Relaxed structures from a DFT study of OSiO adsorbed on Ru(10-15)

They can include metastable forms and reference structures, such as a clean host or a free molecule. Learned potentials proposed many of the starting structures, and made any amorphous part.

A slab (O2Ru80Si), relaxed in rev-vdW-DF2 with the first 40 atoms held:
83
Lattice="12.5651 0 0 -1.1695 10.7792 0 0 0 22.5" pbc="T T F"
Ru 6.883 0.747 6
Ru 6.591 3.442 6
Ru 6.299 6.136 6
Ru 6.006 8.831 6
Ru 0.308 0.034 6.134
Ru 0.016 2.728 6.134
Ru -0.276 5.423 6.134
Ru -0.569 8.118 6.134
Ru 4.544 1.856 6.804
Ru 4.252 4.551 6.804
Ru 3.96 7.246 6.804
Ru 3.667 9.941 6.804
Ru 10.535 1.143 6.937
Ru 10.242 3.838 6.937
Ru 9.95 6.533 6.937
Ru 9.657 9.227 6.937
Ru 2.498 0.271 7.607
Ru 2.205 2.966 7.607
Ru 1.913 5.661 7.607
Ru 1.621 8.355 7.607
Ru 8.196 2.252 7.741
Ru 7.903 4.947 7.741
Ru 7.611 7.642 7.741
Ru 7.318 10.337 7.741
Ru 0.159 1.381 8.411
Ru -0.134 4.075 8.411
Ru -0.426 6.77 8.411
Ru -0.718 9.465 8.411
Ru 6.149 0.667 8.544
Ru 5.857 3.362 8.544
Ru 5.564 6.057 8.544
Ru 5.272 8.752 8.544
Ru 10.385 2.49 9.214
Ru 10.092 5.185 9.214
Ru 9.8 7.88 9.214
Ru 9.508 10.574 9.214
Ru 3.81 1.777 9.348
Ru 3.518 4.471 9.348
Ru 3.225 7.166 9.348
Ru 2.933 9.861 9.348
Ru 8.342 0.908 10.007
Ru 8.054 3.6 10.009
Ru 7.757 6.292 10.008
Ru 7.468 8.99 10.027
Ru 1.767 0.197 10.107
Ru 1.475 2.884 10.115
Ru 1.183 5.582 10.114
Ru 0.889 8.271 10.107
Ru 6.004 2.021 10.797
Ru 5.708 4.705 10.802
Ru 5.414 7.4 10.801
Ru 5.116 10.103 10.803
Ru 11.674 3.993 10.938
Ru 11.976 1.289 10.959
Ru 11.388 6.7 10.959
Ru 11.098 9.383 10.959
Ru 3.64 3.128 11.633
Ru 3.347 5.812 11.645
Ru 3.043 8.506 11.64
Ru 3.924 0.427 11.651
Ru 9.624 2.41 11.736
Ru 9.332 5.1 11.736
Ru 9.06 7.761 11.755
Ru 8.76 10.531 11.754
Ru 1.575 1.527 12.333
Ru 1.277 4.229 12.322
Ru 0.988 6.925 12.335
Ru 0.741 9.623 12.303
Ru 7.53 0.844 12.472
Ru 7.266 3.516 12.475
Ru 6.952 6.184 12.473
Ru 6.614 8.899 12.514
Ru 11.898 2.671 13.089
Ru 11.607 5.332 13.089
Ru 11.37 8.059 13.15
Ru 11.08 10.736 13.15
Ru 5.307 1.945 13.225
Ru 5.021 4.628 13.231
Ru 4.687 7.3 13.238
Ru 4.39 10.046 13.241
Si 8.863 9.142 13.747
O 7.435 8.984 14.486
O 10.305 9.302 14.563

A slab (O2Ru80Si), relaxed in rev-vdW-DF2 with the first 40 atoms held:
83
Lattice="12.5651 0 0 -1.1695 10.7792 0 0 0 22.5" pbc="T T F"
Ru 6.883 0.747 6
Ru 6.591 3.442 6
Ru 6.299 6.136 6
Ru 6.006 8.831 6
Ru 0.308 0.034 6.134
Ru 0.016 2.728 6.134
Ru -0.276 5.423 6.134
Ru -0.569 8.118 6.134
Ru 4.544 1.856 6.804
Ru 4.252 4.551 6.804
Ru 3.96 7.246 6.804
Ru 3.667 9.941 6.804
Ru 10.535 1.143 6.937
Ru 10.242 3.838 6.937
Ru 9.95 6.533 6.937
Ru 9.657 9.227 6.937
Ru 2.498 0.271 7.607
Ru 2.205 2.966 7.607
Ru 1.913 5.661 7.607
Ru 1.621 8.355 7.607
Ru 8.196 2.252 7.741
Ru 7.903 4.947 7.741
Ru 7.611 7.642 7.741
Ru 7.318 10.337 7.741
Ru 0.159 1.381 8.411
Ru -0.134 4.075 8.411
Ru -0.426 6.77 8.411
Ru -0.718 9.465 8.411
Ru 6.149 0.667 8.544
Ru 5.857 3.362 8.544
Ru 5.564 6.057 8.544
Ru 5.272 8.752 8.544
Ru 10.385 2.49 9.214
Ru 10.092 5.185 9.214
Ru 9.8 7.88 9.214
Ru 9.508 10.574 9.214
Ru 3.81 1.777 9.348
Ru 3.518 4.471 9.348
Ru 3.225 7.166 9.348
Ru 2.933 9.861 9.348
Ru 8.344 0.906 10.005
Ru 8.057 3.599 10.019
Ru 7.754 6.287 10.028
Ru 7.45 8.995 10
Ru 1.771 0.187 10.119
Ru 1.478 2.886 10.111
Ru 1.18 5.584 10.118
Ru 0.885 8.273 10.114
Ru 5.997 2.012 10.805
Ru 5.705 4.718 10.8
Ru 5.409 7.408 10.795
Ru 5.122 10.106 10.802
Ru 11.969 1.296 10.934
Ru 11.688 3.988 10.938
Ru 11.401 6.707 10.946
Ru 11.101 9.375 10.956
Ru 3.931 0.429 11.639
Ru 3.645 3.117 11.649
Ru 3.339 5.815 11.642
Ru 9.628 2.383 11.725
Ru 9.057 7.832 11.675
Ru 3.042 8.517 11.652
Ru 8.745 10.492 11.722
Ru 9.311 5.051 11.765
Ru 1.577 1.536 12.321
Ru 1.291 4.234 12.333
Ru 0.987 6.924 12.343
Ru 0.699 9.609 12.336
Ru 7.558 0.825 12.473
Ru 7.237 3.493 12.474
Ru 6.655 8.922 12.476
Ru 6.96 6.24 12.566
Ru 11.917 2.625 13.084
Ru 11.642 5.322 13.086
Ru 11.01 10.774 13.095
Ru 5.309 1.935 13.239
Ru 5.011 4.627 13.238
Ru 4.707 7.343 13.234
Ru 11.284 8.059 13.157
Ru 4.433 10.031 13.234
O 9.75 5.173 13.906
Si 8.992 6.688 13.877
O 10.02 7.727 14.663
